Relaxed crystal structures

Sr2CaWO6 (Pmmn), relaxed in r2SCAN:
{"group": "Pmmn", "origin": 2, "cell": {"a": 5.78, "b": 8.243, "c": 5.98}, "sites": [["Sr", "4e", 0.25, 0.0115, 0.2105], ["Ca", "2a", 0.25, 0.25, 0.731], ["W", "2b", 0.25, 0.75, 0.7589], ["O", "4e", 0.25, 0.5186, 0.7777], ["O", "4f", 0.5089, 0.25, 0.4519], ["O", "4f", 0.5191, 0.25, 0.0019]]}

Sr8PtSi2O14 (C2), relaxed in r2SCAN:
{"group": "C2", "cell": {"a": 18.93, "b": 5.729, "c": 7.183, "beta": 110.54}, "sites": [["Sr", "4c", 0.0225, 0, 0.8007], ["Sr", "4c", 0.0924, 0.4808, 0.4596], ["Sr", "4c", 0.167, 0.5014, 0.9956], ["Sr", "4c", 0.1852, 0.9958, 0.292], ["Pt", "2a", 0, 0.5003, 0], ["Si", "4c", 0.1712, 0.9787, 0.7063], ["O", "4c", 0.0383, 0.5033, 0.7598], ["O", "4c", 0.0802, 0.261, 0.1414], ["O", "4c", 0.0799, 0.7381, 0.1406], ["O", "4c", 0.0874, 0.0205, 0.541], ["O", "4c", 0.1737, 0.0283, 0.9315], ["O", "4c", 0.1974, 0.7086, 0.6965], ["O", "4c", 0.2302, 0.1551, 0.6565]]}

Ba2SrUO6 (Fm-3m), relaxed in r2SCAN:
{"group": "Fm-3m", "cell": {"a": 8.913}, "sites": [["Ba", "8c", 0.25, 0.25, 0.25], ["Sr", "4a", 0, 0, 0], ["U", "4b", 0.5, 0.5, 0.5], ["O", "24e", 0.2674, 0, 0]]}
